Relaxed surfaces of BaMg2S3 (C2/m)

Miller indices refer to the conventional cell with roughly a = 16.7 Å, b = 4.0 Å, c = 8.4 Å, beta = 102.5°. A slab's termination, or an adsorbate's site, needn't be the most stable one. Unless it was free, the lattice is the bulk crystal's, which may come from another functional.

A (100) slab (4 Ba, 8 Mg and 12 S atoms), relaxed in r2SCAN+rVV10:
24
Lattice="3.9485 0 0 0 8.4235 0 0 0 29.3712" pbc="T T F"
S 1.974 2.661 8.064
S 1.974 6.101 8.1
Ba 0 0.171 8.215
Mg 0 4.377 8.206
S 1.974 0.179 10.616
Mg 1.974 2.7 10.64
Mg 1.974 6.059 10.674
S 0 4.358 10.766
Ba 0 0.201 13.026
S 1.974 2.627 13.296
S 1.974 6.135 13.261
Mg 0 4.354 13.478
Mg 1.974 2.383 15.893
S 0 0.602 16.11
S 0 4.11 16.075
Ba 1.974 6.536 16.345
S 1.974 2.379 18.605
Mg 0 0.678 18.697
Mg 0 4.037 18.731
S 0 6.558 18.755
Mg 1.974 2.36 21.165
Ba 1.974 6.566 21.156
S 0 0.637 21.272
S 0 4.076 21.307

A (11-1) slab (6 Ba, 12 Mg and 18 S atoms), relaxed in r2SCAN+rVV10:
36
Lattice="8.5099 0 0 2.9174 8.8337 0 0 0 25.9358" pbc="T T F"
Ba 7.261 4.823 7.771
S 4.585 6.143 8.075
Mg 10.699 6.712 8.562
S 8.269 7.565 8.587
S 9.94 4.428 9.21
Mg 5.457 8.021 9.42
S 11.418 8.818 9.617
Mg 5.923 0.752 10.023
S 3.373 1.414 10.105
Mg 0.877 2.202 10.299
S 6.923 3.079 10.391
Ba 4.115 4.361 10.708
Ba 8.249 5.915 11.401
S 5.468 7.208 11.796
Mg 3.011 8.124 11.983
S 6.057 0.018 12.393
Mg 3.509 0.661 12.566
S 0.916 1.462 12.968
S 2.375 5.879 12.968
Mg 6.833 2.264 13.37
S 4.285 2.907 13.543
Mg 1.739 3.635 13.953
S 7.791 4.55 14.14
Ba 5.01 5.843 14.534
Ba 9.145 7.397 15.227
S 6.336 8.68 15.544
Mg 0.955 0.723 15.637
S 6.969 1.511 15.831
Mg 4.419 2.172 15.913
S 1.841 2.94 16.319
Mg 7.803 3.737 16.515
S 3.319 7.33 16.726
S 4.991 4.194 17.349
Mg 2.561 5.046 17.374
S 8.674 5.616 17.861
Ba 5.999 6.935 18.164
